Relaxed surfaces of BaIr2O6 (R3)

Miller indices refer to the conventional cell with roughly a = 13.4 Å, c = 8.2 Å. A slab's termination, or an adsorbate's site, needn't be the most stable one. Unless it was free, the lattice is the bulk crystal's, which may come from another functional.

A (11-20) slab (12 Ba, 24 Ir and 72 O atoms), relaxed in r2SCAN with the first 48 atoms held:
108
Lattice="9.4192 0 0 0.1161 13.2792 0 0 0 29.3086" pbc="T T F"
O 2.685 0.599 12.319
O 7.453 7.238 12.319
Ba 5.557 0.586 12.637
Ba 0.906 7.225 12.637
O 3.89 2.936 12.655
O 1.301 3.026 12.66
O 8.657 9.576 12.655
O 6.069 9.665 12.66
O 2.705 5.391 13.011
O 7.472 12.031 13.011
Ir 2.582 1.914 13.707
Ir 7.35 8.554 13.707
O 1.136 0.992 14.581
O 5.903 7.632 14.581
O 4.037 1.09 14.728
O 8.805 7.73 14.728
Ir 2.666 5.272 14.932
O 0.725 5.369 14.915
Ir 7.433 11.912 14.932
O 5.493 12.009 14.915
O 2.514 3.323 15.044
O 4.577 5.223 15.045
O 7.281 9.962 15.044
O 9.344 11.863 15.045
O 7.284 0.619 15.099
Ba 9.008 3.003 15.132
O 7.374 5.378 15.138
O 2.633 7.258 15.099
Ba 4.356 9.642 15.132
O 2.723 12.017 15.138
Ir 5.861 6.305 15.957
Ir 8.849 6.305 16.047
Ir 1.209 12.945 15.957
Ir 4.197 12.944 16.047
O 2.563 0.61 16.927
O 9.223 0.816 16.921
Ba 4.343 3.034 16.917
O 2.683 5.391 16.893
O 7.33 7.25 16.927
O 4.572 7.456 16.921
Ba 9.111 9.674 16.917
O 7.451 12.03 16.893
O 7.152 2.665 16.957
O 2.501 9.304 16.957
O 5.359 0.652 17.095
Ir 7.271 0.694 17.096
O 0.708 7.292 17.095
Ir 2.619 7.334 17.096
O 5.834 0.86 7.803
O 1.183 7.499 7.803
O 7.241 3.529 8.167
O 2.589 10.168 8.167
O 5.383 5.383 8.257
O 0.731 12.022 8.257
O 2.618 0.679 8.39
Ba 4.352 2.91 8.355
O 9.286 5.164 8.368
Ir 7.316 5.334 8.411
O 7.386 7.319 8.39
Ba 9.119 9.55 8.355
O 4.635 11.804 8.368
Ir 2.664 11.974 8.411
O 2.712 5.339 8.48
O 7.48 11.979 8.48
Ir 1.155 6.363 9.18
Ir 5.922 13.002 9.18
Ir 4.136 6.145 9.527
Ir 8.904 12.784 9.527
O 7.354 0.695 10.09
Ba 9.13 3.129 10.145
O 2.703 7.334 10.09
Ba 4.478 9.769 10.145
O 4.537 0.876 10.215
O 2.465 2.703 10.247
O 9.305 7.516 10.215
O 7.232 9.342 10.247
O 7.409 5.41 10.314
O 2.758 12.049 10.314
O 0.635 0.713 10.366
Ir 2.571 0.731 10.395
O 5.403 7.353 10.366
Ir 7.339 7.371 10.395
O 4.239 4.752 10.741
O 9.007 11.392 10.741
O 1.246 5.173 10.777
O 6.014 11.813 10.777
Ir 2.668 4.061 11.65
Ir 7.435 10.701 11.65
O 8.86 4.824 17.29
O 4.209 11.464 17.29
O 5.885 5.108 17.506
O 1.233 11.747 17.506
Ir 7.392 4.13 18.35
Ir 2.741 10.77 18.35
O 7.473 0.336 19.057
O 2.821 6.975 19.057
Ba 0.858 0.546 19.195
Ba 5.626 7.186 19.195
O 8.442 2.758 19.314
O 3.79 9.397 19.314
O 5.988 3.144 19.39
O 1.337 9.784 19.39
O 7.48 5.402 19.637
O 2.829 12.041 19.637
Ir 6.97 1.75 20.179
Ir 2.319 8.389 20.179
O 6.68 1.364 21.803
O 2.028 8.004 21.803

A (02-21) slab (12 Ba, 24 Ir and 72 O atoms, net moment 1.5 μB), relaxed in r2SCAN with the first 69 atoms held:
108
Lattice="9.4192 0 0 -0.0581 9.419 0 0 0 35.8734" pbc="T T F"
O 7.342 7.376 12.177
O 7.472 0.754 12.325
O 7.21 4.616 12.319
Ir 7.432 2.665 12.356
Ba 4.401 4.383 12.609
O 4.095 7.307 12.774
O 1.194 7.48 12.808
O 8.849 2.798 13.631
O 5.945 2.537 13.655
Ba 9.066 5.671 13.845
Ba 5.615 9.146 13.89
O 2.572 5.509 14.134
Ir 2.64 7.45 14.078
O 2.743 9.362 14.123
O 2.741 2.74 14.298
Ir 2.677 1.226 15.533
O 0.766 1.257 15.504
Ir 8.907 2.695 15.542
O 7.432 3.994 15.526
O 4.635 4.168 15.482
O 3.948 7.475 15.544
O 7.388 1.405 15.592
Ir 5.919 2.759 15.607
Ir 2.724 4.214 15.596
O 1.359 7.409 15.604
O 4.63 1.264 15.742
O 0.783 4.158 15.677
O 2.691 2.695 16.887
O 2.763 5.493 17.035
O 2.501 9.355 17.029
Ir 2.722 7.404 17.065
Ba 9.111 9.122 17.319
O 8.863 2.626 17.483
O 5.961 2.8 17.517
O 4.139 7.537 18.34
O 1.235 7.276 18.365
Ba 4.414 0.991 18.555
Ba 0.964 4.465 18.599
O 7.339 0.828 18.844
Ir 7.408 2.769 18.787
O 7.511 4.681 18.832
O 7.451 7.478 19.007
O 5.476 5.995 20.214
Ir 7.387 5.965 20.242
O 2.723 8.732 20.235
O 9.344 8.907 20.191
O 6.127 2.729 20.314
O 8.716 2.795 20.254
O 2.679 6.144 20.302
Ir 4.197 7.434 20.252
Ir 1.209 7.498 20.316
Ir 7.433 8.953 20.306
O 5.493 8.897 20.386
O 9.339 6.003 20.452
O 7.4 7.434 21.596
O 7.53 0.812 21.744
O 7.268 4.674 21.738
Ir 7.49 2.723 21.775
Ba 4.459 4.442 22.028
O 4.153 7.365 22.193
O 1.252 7.538 22.227
O 8.907 2.856 23.049
O 6.003 2.596 23.074
Ba 9.124 5.73 23.264
Ba 5.674 9.204 23.309
O 2.859 0.001 23.542
Ir 2.698 7.508 23.496
O 2.63 5.567 23.553
O 2.799 2.798 23.716
O 9 2.508 8.112
Ba 9.358 9.276 8.274
O 1.016 7.109 8.972
Ba 0.876 4.537 9.254
O 7.374 0.781 9.393
Ir 7.585 2.677 9.398
O 7.457 4.573 9.354
O 7.444 7.416 9.556
O 2.63 8.602 10.641
O 5.381 5.971 10.695
Ir 7.295 5.906 10.8
O 2.635 6.053 10.847
O 5.424 8.788 10.843
O 9.269 8.856 10.791
O 6.19 2.683 10.854
O 8.737 2.783 10.91
Ir 1.112 7.384 10.864
Ir 4.113 7.404 10.88
Ir 7.32 8.879 10.869
O 9.25 5.877 11.097
Ir 8.933 2.704 24.899
O 4.666 4.296 24.867
O 4.009 7.514 24.949
O 0.794 1.332 25.026
Ir 2.671 1.271 24.955
O 7.497 4.036 24.986
O 1.499 7.52 25.004
O 7.442 1.515 25.131
Ir 5.922 2.843 25.084
O 0.796 4.124 25.091
Ir 2.735 4.25 25.057
O 4.65 1.319 25.151
O 2.781 2.728 26.31
O 2.768 5.62 26.407
O 2.635 9.388 26.411
Ir 2.861 7.443 26.523
O 5.929 2.888 26.905
Ba 4.295 1.232 27.81
O 3.28 7.829 28.19

A (10-11) slab (12 Ba, 24 Ir and 72 O atoms), relaxed in r2SCAN with the first 48 atoms held:
108
Lattice="9.4192 0 0 0 13.3618 0 0 0 28.9027" pbc="T T F"
O 9.286 4.304 12.131
O 4.577 10.985 12.131
Ir 7.375 4.418 12.18
Ir 2.666 11.099 12.18
O 7.393 2.456 12.298
O 2.665 4.212 12.285
O 5.435 4.435 12.277
O 7.414 6.338 12.299
O 2.683 9.137 12.298
O 7.374 10.892 12.285
O 0.725 11.116 12.277
O 2.705 13.019 12.299
Ir 4.139 3.302 13.212
Ir 1.151 3.393 13.213
Ir 8.849 9.983 13.212
Ir 5.861 10.074 13.213
Ba 0.906 0.032 14.133
O 7.453 0.349 14.146
Ba 5.615 6.713 14.133
O 2.743 7.03 14.146
O 5.417 2.255 14.199
Ir 7.329 2.253 14.241
O 2.621 2.422 14.157
O 7.342 4.25 14.166
O 0.708 8.936 14.199
Ir 2.619 8.934 14.241
O 7.33 9.103 14.157
O 2.633 10.931 14.166
O 9.281 2.428 14.363
O 4.572 9.109 14.363
O 1.194 4.769 14.54
O 5.903 11.449 14.54
O 4.095 4.622 14.637
O 8.805 11.303 14.637
Ir 2.64 5.642 15.461
Ir 7.35 12.323 15.461
O 7.21 2.393 16.212
O 2.501 9.074 16.212
O 8.657 0.013 16.484
Ba 9.066 4.217 16.55
O 3.948 6.694 16.484
Ba 4.356 10.898 16.55
O 6.069 0.008 16.573
Ba 4.401 2.432 16.582
O 1.359 6.689 16.573
Ba 9.111 9.113 16.582
O 2.572 4.305 16.87
O 7.281 10.986 16.87
O 5.762 5.215 7.895
O 1.053 11.896 7.895
O 8.674 4.656 8.054
O 3.964 11.337 8.054
Ir 7.265 5.459 8.784
Ir 2.556 12.14 8.784
O 2.377 2.461 9.694
O 7.086 9.142 9.694
O 3.723 -0.001 9.786
O 8.432 6.68 9.786
Ba 9.254 2.526 9.897
Ba 4.544 9.207 9.897
Ba 4.239 4.169 9.989
O 5.997 6.672 9.964
Ba 8.948 10.85 9.989
O 1.287 13.353 9.964
O 7.192 4.189 10.236
O 2.483 10.87 10.236
Ir 2.619 1.042 10.931
Ir 7.329 7.722 10.931
O 4.094 2.03 11.765
O 8.803 8.711 11.765
O 1.138 1.832 12.022
O 5.848 8.513 12.022
Ir 7.454 1.036 17.599
Ir 2.745 7.717 17.599
O 8.962 2.06 18.288
O 4.252 8.741 18.288
O 5.925 1.795 18.613
O 1.215 8.476 18.613
O 4.657 4.338 18.712
O 9.367 11.018 18.712
Ir 2.716 4.434 18.862
O 2.776 6.366 18.941
Ir 7.425 11.115 18.862
O 7.485 13.046 18.941
O 2.725 2.501 19.008
O 0.75 4.508 18.998
O 7.435 9.182 19.008
O 5.459 11.189 18.998
O 7.468 4.218 19.091
O 2.758 10.899 19.091
Ir 8.915 3.174 19.837
Ir 5.883 3.297 19.775
Ir 4.206 9.855 19.837
Ir 1.173 9.978 19.775
Ba 5.784 0.056 20.842
O 7.349 2.466 20.799
O 2.784 4.279 20.791
Ba 1.075 6.737 20.842
O 2.639 9.147 20.799
O 7.494 10.959 20.791
O 0.825 2.368 20.88
O 4.643 2.402 20.924
O 5.534 9.049 20.88
O 9.352 9.083 20.924
Ir 2.675 2.24 20.971
Ir 7.385 8.921 20.971
O 3.025 0.83 21.943
O 7.734 7.511 21.943

A (02-21) slab (12 Ba, 24 Ir and 72 O atoms, net moment 1.7 μB), relaxed in r2SCAN with the first 61 atoms held:
108
Lattice="9.4192 0 0 -0.0581 9.419 0 0 0 34.3843" pbc="T T F"
O 7.342 7.376 12.177
O 7.472 0.754 12.325
O 7.21 4.616 12.319
Ir 7.432 2.665 12.356
Ba 4.401 4.383 12.609
O 4.095 7.307 12.774
O 1.194 7.48 12.808
O 8.849 2.798 13.631
O 5.945 2.537 13.655
Ba 9.066 5.671 13.845
Ba 5.615 9.146 13.89
O 2.572 5.509 14.134
Ir 2.64 7.45 14.078
O 2.743 9.362 14.123
O 2.741 2.74 14.298
Ir 2.677 1.226 15.533
O 0.766 1.257 15.504
Ir 8.907 2.695 15.542
O 7.432 3.994 15.526
O 4.635 4.168 15.482
O 3.948 7.475 15.544
O 7.388 1.405 15.592
Ir 5.919 2.759 15.607
Ir 2.724 4.214 15.596
O 1.359 7.409 15.604
O 4.63 1.264 15.742
O 0.783 4.158 15.677
O 2.691 2.695 16.887
O 2.763 5.493 17.035
O 2.501 9.355 17.029
Ir 2.722 7.404 17.065
Ba 9.111 9.122 17.319
O 8.863 2.626 17.483
O 5.961 2.8 17.517
O 4.139 7.537 18.34
O 1.235 7.276 18.365
Ba 4.414 0.991 18.555
Ba 0.964 4.465 18.599
O 7.339 0.828 18.844
Ir 7.408 2.769 18.787
O 7.511 4.681 18.832
O 7.451 7.478 19.007
O 5.476 5.995 20.214
Ir 7.387 5.965 20.242
O 2.723 8.732 20.235
O 9.344 8.907 20.191
O 6.127 2.729 20.314
O 8.716 2.795 20.254
O 2.679 6.144 20.302
Ir 4.197 7.434 20.252
Ir 1.209 7.498 20.316
Ir 7.433 8.953 20.306
O 5.493 8.897 20.386
O 9.339 6.003 20.452
O 7.4 7.434 21.596
O 7.53 0.812 21.744
O 7.268 4.674 21.738
Ir 7.49 2.723 21.775
Ba 4.459 4.442 22.028
O 4.153 7.365 22.193
O 1.252 7.538 22.227
O 6.042 2.624 8.086
O 8.932 2.51 8.19
Ba 9.172 9.214 8.226
O 1.029 7.19 9.016
O 4.24 7.71 9.006
Ir 7.411 2.72 9.309
Ba 0.803 4.567 9.282
O 7.519 4.657 9.339
O 7.259 0.715 9.408
Ba 4.569 0.916 9.355
O 7.416 7.438 9.616
O 6.095 2.673 10.848
O 8.667 2.767 10.842
O 5.397 5.892 10.754
Ir 7.315 5.902 10.835
O 2.648 6.068 10.837
Ir 4.137 7.381 10.781
O 2.634 8.722 10.8
O 9.324 8.962 10.779
Ir 1.148 7.454 10.882
Ir 7.383 8.876 10.932
O 9.273 5.909 11.121
O 5.42 8.896 11.116
O 5.977 2.565 23.038
O 9.011 2.89 22.957
Ba 9.124 5.746 23.309
Ba 5.73 9.142 23.38
Ir 2.704 7.5 23.483
O 2.618 5.548 23.619
O 2.876 9.401 23.634
O 2.843 2.783 23.83
Ir 9.033 2.686 24.834
Ir 5.968 2.807 24.924
O 7.468 1.529 25.033
O 7.547 3.974 24.973
O 4.728 4.261 25.016
O 4.032 7.425 24.981
O 1.425 7.529 24.99
O 0.866 1.324 25.08
Ir 2.795 1.266 25.106
O 0.825 4.143 25.106
Ir 2.77 4.246 25.142
O 4.739 1.369 25.19
O 2.807 2.765 26.353
Ir 2.732 7.476 26.385
O 2.727 5.626 26.47
O 2.737 9.326 26.457

A (40-41) slab (12 Ba, 24 Ir and 72 O atoms, net moment 8.6 μB), relaxed in r2SCAN with the first 39 atoms held:
108
Lattice="13.2797 0 0 6.5575 11.5477 0 0 0 26.7178" pbc="T T F"
O 17.11 7.151 11.532
O 10.227 3.111 11.584
O 12.524 7.281 11.587
O 7.742 7.364 11.605
O 14.38 10.753 11.583
O 18.752 11.313 11.571
Ir 11.261 1.443 11.69
Ir 5.8 7.181 11.724
Ir 13.455 9.035 11.753
Ba 12.563 4.499 12.545
Ba 10.084 8.721 12.597
O 9.853 0.604 12.734
Ir 7.902 0.779 12.72
O 5.661 8.873 12.71
Ir 6.8 10.491 12.675
O 5.916 0.641 12.828
O 3.479 4.838 12.814
Ir 15.707 6.536 12.761
O 14.884 8.26 12.766
O 1.157 0.658 12.887
O 5.894 6.181 13.349
O 12.457 9.464 13.342
O 12.072 2.046 13.369
Ba 3.517 2.011 13.84
O 7.934 2.273 13.919
O 14.381 5.763 13.9
O 8.027 9.635 13.946
O 14.421 3.047 14.308
O 5.514 3.606 14.295
O 16.826 6.952 14.309
O 10.429 10.992 14.256
O 19.122 11.122 14.312
O 14.341 11.205 14.33
Ir 4.58 5.285 14.415
Ir 12.398 11.022 14.448
Ir 13.497 1.328 14.478
Ba 10.125 1.015 15.322
Ba 5.882 8.34 15.27
Ir 6.841 2.785 15.4
O 10.369 8.461 7.367
O 13.932 2.841 8.064
Ba 10.151 5.909 8.262
O 7.756 9.241 8.379
O 8.44 1.575 8.487
O 11.027 10.862 8.484
O 14.632 6.168 8.594
O 10.818 3.302 8.839
O 12.143 7.508 8.876
Ir 11.059 9.148 8.865
O 7.777 6.554 9.138
Ir 12.725 3.284 9.181
O 5.714 3.443 9.324
O 8.503 4.107 9.261
Ir 6.853 4.879 9.46
Ba 6.229 0.715 9.717
O 12.289 5.081 9.731
Ir 9.313 2.421 9.831
Ba 3.324 4.856 9.859
Ir 13.526 6.707 9.923
Ir 7.801 8.41 9.933
O 9.829 8.167 9.993
O 10.386 0.847 10.085
O 5.853 8.297 10.132
O 14.427 8.415 10.159
O 5.631 5.637 10.608
O 12.019 9.741 10.605
O 12.782 2.404 10.822
Ba 16.792 9.699 10.965
O 7.893 1.933 11.098
O 7.95 9.931 11.144
O 14.659 5.727 11.211
O 5.683 1.156 15.445
Ir 14.502 4.623 15.435
O 1.618 0.542 15.506
O 3.18 4.405 15.461
Ir 9.055 10.358 15.485
O 12.497 4.633 15.632
O 10.115 8.654 15.566
O 7.77 4.524 15.692
O 12.472 1.749 16.125
O 5.307 5.943 16.142
O 12.627 10.055 16.119
Ba 10.062 5.887 16.449
O 14.681 6.199 16.613
O 8.1 1.829 16.664
O 7.668 9.608 16.706
O 10.349 3.156 17.017
O 7.626 7.056 16.977
O 5.954 3.42 17.086
Ir 12.353 3.362 17.106
O 14.305 3.567 17.094
O 12.234 7.426 17.075
O 10.185 10.713 17.063
Ir 11.291 9.1 17.15
Ir 6.786 5.251 17.251
Ba 5.969 0.576 17.938
Ba 3.463 4.911 17.969
Ir 13.446 6.315 18.03
O 9.899 7.962 18.149
Ir 8.771 2.844 18.16
Ir 8.13 8.542 18.2
O 8.445 4.674 18.271
O 12.197 4.953 18.259
O 5.827 5.646 18.747
O 12.089 9.688 18.684
O 14.692 6.053 19.27
O 8.127 1.874 19.457
O 7.557 9.091 19.694
